Relaxed point defects in Al6TeO12 (R-3)

Each is one defect in a periodic cell, named by the atoms that it adds and removes. Nearby atoms may have rearranged, and its site needn't be the most stable one. Unless it was free, the lattice is the bulk crystal's, which may come from another functional.

Be in place of one Al atom (Al35BeO72Te6, charge -1), loosely relaxed in r2SCAN:
114
Lattice="0 -9.9515 -2.6793 -8.6183 -4.9758 2.6793 -8.6183 0 -8.0378" pbc="T T T"
O -10.224 -9.971 -9.718
O -14.646 -12.344 -8.477
O -11.974 -10.959 -8.474
O -7.809 -6.517 -8.484
O -10.366 -4.886 -8.487
Al -13.786 -10.666 -8.288
Al -9.711 -6.626 -8.252
Al -9.489 -3.205 -8.288
Al -10.543 -9.772 -7.771
O -9.39 -8.398 -7.754
Al -7.573 -8.316 -7.759
O -9.56 -11.4 -7.602
O -6.882 -10.037 -7.608
O -16.381 -13.542 -7.056
O -12.106 -8.849 -7.014
O -14.534 -7.471 -7.016
O -5.938 -7.478 -7.002
O -12.15 -6.058 -7.021
O -7.802 -1.385 -7.022
O -13.713 -13.822 -6.378
O -11.326 -12.412 -6.378
O -13.748 -11.048 -6.381
O -9.466 -6.295 -6.426
O -7.004 -4.961 -6.392
O -9.421 -3.543 -6.388
O -7.821 -11.515 -5.793
O -10.297 -9.833 -5.777
O -16.29 -8.483 -5.796
O -7.731 -8.527 -5.773
O -12.126 -4.029 -5.8
O -6.044 -2.401 -5.793
Al -9.718 -11.58 -5.612
Al -15.267 -10.077 -5.607
Al -6.665 -10.087 -5.614
Al -14.024 -4.119 -5.604
Al -5.407 -4.13 -5.619
Al -10.957 -2.604 -5.608
Be -9.331 -8.537 -5.364
Te -8.64 -4.992 -5.389
Te -12.937 -12.425 -5.35
Al -12.013 -9.174 -5.113
Al -3.45 -9.225 -5.109
Al -14.882 -7.327 -5.107
Al -6.315 -7.336 -5.111
Al -11.804 -5.834 -5.121
Al -7.754 -1.78 -5.118
O -13.858 -8.92 -4.929
O -5.269 -8.929 -4.925
O -11.251 -7.529 -4.854
O -13.725 -5.897 -4.922
O -5.113 -5.927 -4.927
O -7.832 -3.588 -4.352
O -12.121 -13.802 -4.32
O -12.122 -11.025 -4.343
O -7.796 -6.35 -4.344
O -10.232 -4.957 -4.333
O -9.414 -11.357 -3.697
O -7.009 -9.966 -3.693
O -9.419 -8.59 -3.694
O -5.125 -3.883 -3.703
O -5.124 -1.097 -3.701
O -12.134 -9.026 -3.077
O -3.518 -9.008 -3.117
O -6.06 -7.385 -3.11
O -11.992 -5.96 -3.077
O -3.372 -5.998 -3.114
Al -10.977 -7.578 -2.972
Al -9.489 -13.162 -2.937
Al -5.411 -9.103 -2.934
Al -2.341 -7.593 -2.927
Al -13.801 -5.681 -2.934
Al -5.187 -5.7 -2.938
Te -8.616 -9.965 -2.664
Te -4.312 -2.489 -2.686
Al -7.762 -6.746 -2.45
Al -6.27 -12.307 -2.433
Al -11.837 -10.799 -2.424
Al -3.207 -10.799 -2.431
Al -1.963 -4.853 -2.419
Al -10.592 -4.837 -2.437
Al -7.525 -3.347 -2.45
O -5.099 -10.886 -2.254
O -9.568 -6.443 -2.258
O -6.885 -5.064 -2.251
O -11.19 -12.521 -2.247
O -0.943 -6.449 -2.25
O -9.418 -3.424 -2.248
O -7.818 -8.56 -1.654
O -3.507 -3.877 -1.663
O -5.917 -2.497 -1.659
O -3.512 -1.088 -1.663
O -7.803 -11.352 -1.647
O -10.22 -9.974 -1.643
O -9.432 -13.541 -1.035
O -5.108 -8.86 -1.025
O -11.323 -7.456 -1.028
O -2.724 -7.444 -1.035
O -5.131 -6.079 -1.03
O -0.792 -1.398 -1.034
O -7.827 -6.528 -0.444
O -10.365 -4.892 -0.441
O -7.675 -3.511 -0.439
Al -9.72 -6.616 -0.261
Al -6.655 -5.108 -0.262
Te -4.309 -7.462 -0.001
Al -3.442 -4.252 0.248
Al -7.742 -11.721 0.268
Al -7.522 -8.312 0.251
O -6.873 -10.031 0.424
O -9.414 -8.403 0.426
O -5.254 -3.949 0.423
O -2.579 -2.569 0.417
O -7.006 -4.979 1.634
Te -8.611 -4.974 2.668

Be in place of one Al atom (Al35BeO72Te6, charge +1), loosely relaxed in r2SCAN:
114
Lattice="0 -9.9515 -2.6793 -8.6183 -4.9758 2.6793 -8.6183 0 -8.0378" pbc="T T T"
Te -8.615 -9.941 -10.709
O -10.23 -9.957 -9.708
O -11.981 -10.928 -8.456
O -10.364 -4.9 -8.475
O -14.65 -12.343 -8.449
Al -9.766 -6.672 -8.371
O -7.877 -6.507 -8.43
Al -13.799 -10.666 -8.291
Al -9.495 -3.206 -8.283
Al -10.562 -9.76 -7.77
O -9.422 -8.38 -7.735
Al -7.602 -8.324 -7.747
O -9.567 -11.387 -7.584
O -6.872 -10.033 -7.589
O -16.4 -13.521 -7.031
O -14.556 -7.48 -7.004
O -5.95 -7.504 -7.035
O -12.178 -6.04 -7.026
O -7.798 -1.37 -7.004
O -12.117 -8.789 -6.943
O -13.699 -13.897 -6.408
O -11.334 -12.42 -6.373
O -9.674 -6.222 -6.391
O -7.065 -4.993 -6.371
O -9.411 -3.552 -6.362
O -13.66 -11.02 -6.336
O -7.844 -11.474 -5.756
O -16.311 -8.479 -5.779
O -7.766 -8.497 -5.774
O -12.121 -4.014 -5.798
O -6.051 -2.41 -5.812
O -10.385 -9.85 -5.747
Al -9.729 -11.584 -5.596
Al -15.333 -10.083 -5.6
Al -6.674 -10.064 -5.622
Al -14.032 -4.133 -5.626
Al -5.393 -4.114 -5.64
Al -10.963 -2.58 -5.599
O -10.375 -7.13 -5.465
Te -12.946 -12.518 -5.363
Be -9.369 -8.542 -5.347
Te -8.608 -4.89 -5.28
Al -12.2 -9.544 -5.219
Al -3.459 -9.26 -5.109
Al -14.903 -7.328 -5.115
Al -6.321 -7.326 -5.123
Al -11.781 -5.744 -5.135
Al -7.752 -1.729 -5.104
O -5.112 -5.896 -4.961
O -13.926 -8.977 -4.927
O -5.278 -8.927 -4.948
O -13.683 -5.944 -4.95
O -12.135 -13.943 -4.377
O -12.138 -11.161 -4.295
O -7.835 -6.337 -4.338
O -10.217 -4.852 -4.282
O -7.776 -3.525 -4.3
O -9.446 -11.342 -3.666
O -7.028 -9.937 -3.692
O -9.475 -8.571 -3.693
O -5.036 -3.89 -3.746
O -5.098 -1.118 -3.731
O -12.086 -8.967 -3.314
O -11.904 -6.177 -3.246
O -3.541 -9.017 -3.116
O -6.064 -7.365 -3.13
O -3.374 -6.013 -3.129
Al -13.759 -5.749 -2.953
Al -9.492 -13.169 -2.914
Al -5.424 -9.096 -2.929
Al -2.368 -7.616 -2.938
Al -5.18 -5.685 -2.94
Te -8.625 -9.951 -2.665
Al -10.886 -7.697 -2.74
Te -4.321 -2.488 -2.671
Al -6.276 -12.298 -2.418
Al -11.836 -10.844 -2.435
Al -3.214 -10.79 -2.419
Al -7.735 -6.735 -2.413
Al -10.544 -4.87 -2.408
Al -1.982 -4.842 -2.418
Al -7.529 -3.307 -2.392
O -11.204 -12.556 -2.257
O -0.965 -6.447 -2.269
O -6.877 -5.037 -2.257
O -5.113 -10.884 -2.241
O -9.543 -6.455 -2.218
O -9.417 -3.416 -2.218
O -10.277 -9.884 -1.667
O -3.516 -3.885 -1.653
O -5.923 -2.49 -1.661
O -7.819 -11.334 -1.634
O -7.826 -8.558 -1.649
O -3.524 -1.096 -1.649
O -9.433 -13.536 -1.023
O -5.128 -8.855 -1.005
O -2.756 -7.462 -1.04
O -11.31 -7.446 -0.977
O -5.143 -6.074 -1.03
O -0.787 -1.395 -1.014
O -7.809 -6.522 -0.432
O -10.353 -4.901 -0.423
O -7.674 -3.499 -0.42
Al -9.689 -6.602 -0.205
Al -6.65 -5.097 -0.248
Te -4.339 -7.45 0.011
Al -3.444 -4.245 0.247
Al -7.756 -11.73 0.258
Al -7.523 -8.32 0.263
O -9.414 -8.406 0.437
O -5.256 -3.935 0.433
O -2.57 -2.564 0.438
O -6.877 -10.053 0.465
O -7.005 -4.974 1.656

Be in place of one Al atom (Al35BeO72Te6, charge +3), loosely relaxed in r2SCAN:
114
Lattice="0 -9.9515 -2.6793 -8.6183 -4.9758 2.6793 -8.6183 0 -8.0378" pbc="T T T"
O -10.201 -9.932 -9.627
O -14.646 -12.341 -8.465
O -11.995 -10.998 -8.45
Al -9.655 -6.551 -8.527
O -7.76 -6.534 -8.55
O -10.327 -4.885 -8.493
Al -13.785 -10.651 -8.286
Al -9.479 -3.212 -8.3
Al -7.149 -8.326 -8.118
Te -12.882 -7.444 -8.024
Al -10.63 -9.901 -7.728
O -9.586 -11.479 -7.575
O -9.162 -8.444 -7.643
O -6.917 -9.986 -7.392
O -16.472 -13.511 -7.099
O -12.083 -8.851 -7.008
O -14.495 -7.446 -7.009
O -12.114 -6.041 -6.985
O -7.803 -1.339 -6.968
O -6.002 -7.485 -6.876
O -9.479 -6.461 -6.596
O -7.003 -4.98 -6.408
O -9.429 -3.687 -6.38
O -13.971 -13.751 -6.272
O -11.364 -12.477 -6.345
O -13.73 -11.028 -6.311
O -8.932 -7.811 -6.331
O -7.825 -11.587 -5.785
O -10.379 -9.901 -5.788
O -16.287 -8.451 -5.796
O -12.167 -4.044 -5.713
O -6.073 -2.366 -5.737
Al -9.719 -11.635 -5.59
Al -15.27 -10.036 -5.63
Al -14.039 -4.125 -5.629
Al -5.405 -4.079 -5.562
Al -10.984 -2.66 -5.59
Al -6.46 -10.413 -5.479
Te -12.939 -12.422 -5.286
Te -8.543 -4.994 -5.333
Al -12.172 -9.247 -5.111
Al -3.419 -9.249 -5.086
Be -9.953 -8.514 -5.145
Al -14.91 -7.286 -5.108
Al -11.847 -5.854 -5.095
Al -7.762 -1.746 -5.07
Al -6.086 -7.282 -5.011
O -5.269 -8.97 -4.911
O -13.914 -8.879 -4.905
O -11.247 -7.598 -4.894
O -13.738 -5.874 -4.871
O -5.064 -5.849 -4.887
O -7.778 -6.554 -4.482
O -10.166 -5.11 -4.394
O -12.166 -13.841 -4.315
O -12.151 -11.023 -4.294
O -7.766 -3.646 -4.317
O -7.101 -9.817 -3.834
O -9.421 -11.374 -3.708
O -9.479 -8.59 -3.674
O -5.008 -1.125 -3.725
O -5.104 -3.86 -3.638
O -12.157 -8.993 -3.075
O -3.495 -9.016 -3.105
O -5.983 -7.357 -3.098
O -11.961 -5.961 -3.117
O -3.333 -5.99 -3.088
Al -2.336 -7.596 -2.961
Al -9.481 -13.179 -2.939
Al -5.384 -9.079 -2.889
Al -10.976 -7.594 -2.902
Al -13.772 -5.715 -2.891
Al -5.133 -5.664 -2.878
Te -8.625 -9.963 -2.698
Te -4.243 -2.497 -2.654
Al -1.95 -4.807 -2.48
Al -6.25 -12.309 -2.436
Al -11.806 -10.775 -2.405
Al -3.205 -10.804 -2.404
Al -7.724 -6.784 -2.428
Al -10.57 -4.87 -2.419
Al -7.535 -3.395 -2.418
O -11.201 -12.524 -2.252
O -9.534 -6.455 -2.263
O -0.901 -6.412 -2.328
O -6.872 -5.099 -2.279
O -9.425 -3.461 -2.267
O -5.127 -10.85 -2.25
O -7.766 -11.339 -1.713
O -10.214 -9.962 -1.668
O -7.776 -8.581 -1.695
O -5.911 -2.317 -1.683
O -3.479 -3.881 -1.629
O -3.475 -1.1 -1.63
O -9.44 -13.558 -1.048
O -5.054 -8.831 -1.012
O -11.276 -7.482 -1.011
O -2.608 -7.471 -0.996
O -5.069 -6.049 -1.007
O -0.817 -1.406 -1.014
O -10.361 -4.906 -0.451
O -7.646 -3.527 -0.465
O -7.799 -6.541 -0.437
Al -9.685 -6.621 -0.264
Al -6.636 -5.131 -0.235
Te -0.02 -0.013 -0.021
Al -7.709 -11.681 0.163
Al -7.491 -8.297 0.241
Al -3.432 -4.266 0.261
O -6.839 -10.01 0.414
O -9.382 -8.404 0.414
O -5.243 -3.931 0.419
O -2.553 -2.591 0.477
O -7.01 -4.993 1.653

Be in place of one Al atom (Al35BeO72Te6, atomic moments summing to 0.9 μB), loosely relaxed in r2SCAN:
114
Lattice="0 -9.9515 -2.6793 -8.6183 -4.9758 2.6793 -8.6183 0 -8.0378" pbc="T T T"
O -10.241 -9.965 -9.695
O -14.677 -12.361 -8.452
O -11.99 -10.981 -8.466
O -7.791 -6.519 -8.485
O -10.377 -4.857 -8.505
Al -13.799 -10.672 -8.287
Al -9.7 -6.549 -8.313
Al -9.492 -3.199 -8.296
Te -12.912 -7.457 -8.038
O -9.327 -8.435 -7.856
Al -10.594 -9.841 -7.773
Al -7.456 -8.29 -7.738
O -9.564 -11.418 -7.613
O -6.872 -10.035 -7.608
O -16.474 -13.525 -6.995
O -12.068 -8.839 -7.012
O -14.523 -7.464 -7.016
O -5.914 -7.46 -6.985
O -12.146 -6.052 -7.02
O -7.814 -1.384 -7.022
O -9.465 -6.339 -6.493
O -13.739 -13.803 -6.369
O -11.314 -12.416 -6.385
O -13.739 -11.039 -6.379
O -7.002 -4.971 -6.404
O -9.428 -3.577 -6.402
O -7.816 -11.526 -5.807
O -10.247 -9.808 -5.816
O -16.29 -8.473 -5.802
O -7.749 -8.531 -5.801
O -12.133 -4.032 -5.791
O -6.05 -2.397 -5.795
Al -9.704 -11.59 -5.613
Al -15.256 -10.063 -5.612
Al -6.659 -10.101 -5.609
Al -14.012 -4.122 -5.603
Al -5.408 -4.126 -5.613
Al -10.957 -2.627 -5.617
Te -12.919 -12.412 -5.351
Te -8.639 -5.023 -5.418
Be -9.296 -8.578 -5.265
Al -12.014 -9.158 -5.106
Al -3.456 -9.225 -5.109
Al -14.88 -7.323 -5.106
Al -6.296 -7.328 -5.097
Al -11.809 -5.841 -5.118
Al -7.75 -1.789 -5.117
O -13.856 -8.913 -4.931
O -5.279 -8.928 -4.925
O -13.726 -5.892 -4.918
O -5.106 -5.92 -4.927
O -11.246 -7.529 -4.84
O -12.09 -11.008 -4.36
O -7.808 -6.378 -4.362
O -10.223 -4.989 -4.358
O -7.84 -3.611 -4.368
O -12.12 -13.791 -4.322
O -9.407 -11.354 -3.702
O -7.019 -9.96 -3.696
O -9.42 -8.599 -3.667
O -5.134 -3.878 -3.7
O -5.125 -1.093 -3.701
O -12.138 -9.022 -3.073
O -3.526 -9.006 -3.112
O -6.059 -7.38 -3.11
O -3.371 -5.994 -3.108
O -11.99 -5.947 -3.079
Al -10.988 -7.573 -2.96
Al -9.494 -13.163 -2.941
Al -5.419 -9.1 -2.925
Al -2.349 -7.586 -2.932
Al -13.796 -5.68 -2.931
Al -5.185 -5.693 -2.934
Te -4.319 -2.484 -2.684
Te -8.614 -9.974 -2.647
Al -7.525 -3.359 -2.46
Al -6.284 -12.318 -2.436
Al -11.834 -10.793 -2.427
Al -3.23 -10.802 -2.431
Al -7.761 -6.751 -2.446
Al -10.589 -4.839 -2.439
Al -1.978 -4.825 -2.436
O -9.568 -6.445 -2.256
O -6.889 -5.073 -2.254
O -9.417 -3.43 -2.256
O -11.191 -12.519 -2.243
O -5.12 -10.892 -2.236
O -0.94 -6.425 -2.245
O -3.519 -3.869 -1.661
O -5.927 -2.496 -1.656
O -3.528 -1.083 -1.656
O -7.807 -11.364 -1.641
O -10.221 -9.977 -1.639
O -7.807 -8.565 -1.649
O -9.439 -13.541 -1.023
O -5.091 -8.859 -1.015
O -11.329 -7.456 -1.025
O -2.688 -7.441 -1.022
O -5.123 -6.076 -1.028
O -0.814 -1.395 -1.033
O -7.828 -6.524 -0.431
O -10.37 -4.889 -0.44
O -7.681 -3.522 -0.437
Al -9.726 -6.615 -0.27
Al -6.657 -5.11 -0.259
Te -0.021 -0.008 -0.005
Al -7.52 -8.305 0.25
Al -3.449 -4.248 0.246
Al -7.746 -11.701 0.259
O -6.873 -10.027 0.425
O -9.413 -8.393 0.42
O -5.263 -3.952 0.437
O -2.582 -2.565 0.426
O -7.024 -4.958 1.666

Be in place of one Al atom (Al35BeO72Te6, charge +2, atomic moments summing to 0.9 μB), loosely relaxed in r2SCAN:
114
Lattice="0 -9.9515 -2.6793 -8.6183 -4.9758 2.6793 -8.6183 0 -8.0378" pbc="T T T"
O -10.203 -9.934 -9.641
O -14.644 -12.338 -8.468
O -11.995 -10.988 -8.452
O -7.763 -6.54 -8.526
O -10.347 -4.858 -8.505
Al -9.653 -6.538 -8.41
Al -13.788 -10.651 -8.279
Al -9.482 -3.194 -8.286
Al -7.242 -8.326 -8.039
Te -12.89 -7.445 -8.023
Al -10.626 -9.884 -7.721
O -9.59 -11.459 -7.565
O -9.203 -8.505 -7.636
O -6.906 -10.009 -7.412
O -16.439 -13.516 -7.092
O -12.105 -8.851 -7.006
O -14.508 -7.447 -7.014
O -12.134 -6.034 -6.996
O -7.796 -1.34 -6.975
O -5.992 -7.495 -6.882
O -9.508 -6.242 -6.571
O -6.988 -4.976 -6.407
O -9.411 -3.596 -6.378
O -13.945 -13.769 -6.278
O -11.369 -12.475 -6.348
O -13.742 -11.041 -6.316
O -8.684 -8.154 -6.307
O -7.831 -11.589 -5.788
O -10.427 -9.915 -5.769
O -16.288 -8.457 -5.795
O -6.071 -2.374 -5.751
O -12.162 -4.036 -5.735
Al -9.732 -11.63 -5.592
Al -15.265 -10.042 -5.618
Al -14.038 -4.124 -5.615
Al -5.414 -4.089 -5.574
Al -10.974 -2.649 -5.593
Al -6.472 -10.407 -5.495
Te -8.581 -5.012 -5.385
Te -12.946 -12.432 -5.291
Be -9.867 -8.497 -5.203
Al -12.136 -9.24 -5.102
Al -3.421 -9.244 -5.09
Al -14.9 -7.294 -5.11
Al -11.815 -5.85 -5.111
Al -7.773 -1.779 -5.081
Al -6.108 -7.272 -5.02
O -5.278 -8.966 -4.914
O -13.894 -8.88 -4.915
O -11.209 -7.587 -4.908
O -13.73 -5.88 -4.884
O -5.059 -5.855 -4.881
O -7.78 -6.541 -4.473
O -10.183 -5.049 -4.373
O -12.156 -13.844 -4.314
O -12.169 -11.038 -4.286
O -7.788 -3.658 -4.336
O -7.097 -9.831 -3.828
O -9.426 -11.372 -3.703
O -9.481 -8.601 -3.674
O -5.105 -3.86 -3.651
O -5.012 -1.124 -3.732
O -12.151 -8.999 -3.084
O -3.498 -9.01 -3.101
O -5.987 -7.359 -3.101
O -11.968 -5.971 -3.121
O -3.331 -5.999 -3.076
Al -9.481 -13.178 -2.941
Al -5.391 -9.08 -2.896
Al -10.972 -7.591 -2.925
Al -2.324 -7.595 -2.934
Al -13.782 -5.711 -2.906
Al -5.133 -5.665 -2.882
Te -8.625 -9.965 -2.695
Te -4.247 -2.492 -2.664
Al -7.73 -6.776 -2.456
Al -1.942 -4.819 -2.453
Al -6.256 -12.305 -2.437
Al -11.803 -10.784 -2.405
Al -3.209 -10.796 -2.406
Al -10.573 -4.863 -2.44
Al -7.546 -3.398 -2.442
O -5.129 -10.848 -2.253
O -9.536 -6.451 -2.273
O -0.904 -6.419 -2.277
O -6.87 -5.093 -2.278
O -9.431 -3.453 -2.259
O -11.197 -12.528 -2.246
O -7.773 -11.339 -1.7
O -10.212 -9.975 -1.651
O -7.779 -8.577 -1.696
O -5.911 -2.321 -1.69
O -3.496 -3.879 -1.64
O -3.479 -1.091 -1.637
O -9.431 -13.548 -1.04
O -5.064 -8.832 -1.015
O -11.279 -7.477 -1.02
O -2.606 -7.473 -0.97
O -5.078 -6.054 -1.013
O -0.808 -1.4 -1.016
O -7.649 -3.521 -0.469
O -7.804 -6.536 -0.445
O -10.356 -4.903 -0.447
Al -9.686 -6.618 -0.272
Al -6.641 -5.126 -0.244
Al -7.716 -11.69 0.193
Al -7.495 -8.297 0.241
Al -3.441 -4.251 0.258
O -6.847 -10.014 0.419
O -9.383 -8.397 0.409
O -5.25 -3.926 0.41
O -2.573 -2.576 0.46
O -7.008 -4.987 1.645
Te -8.629 -4.983 2.665
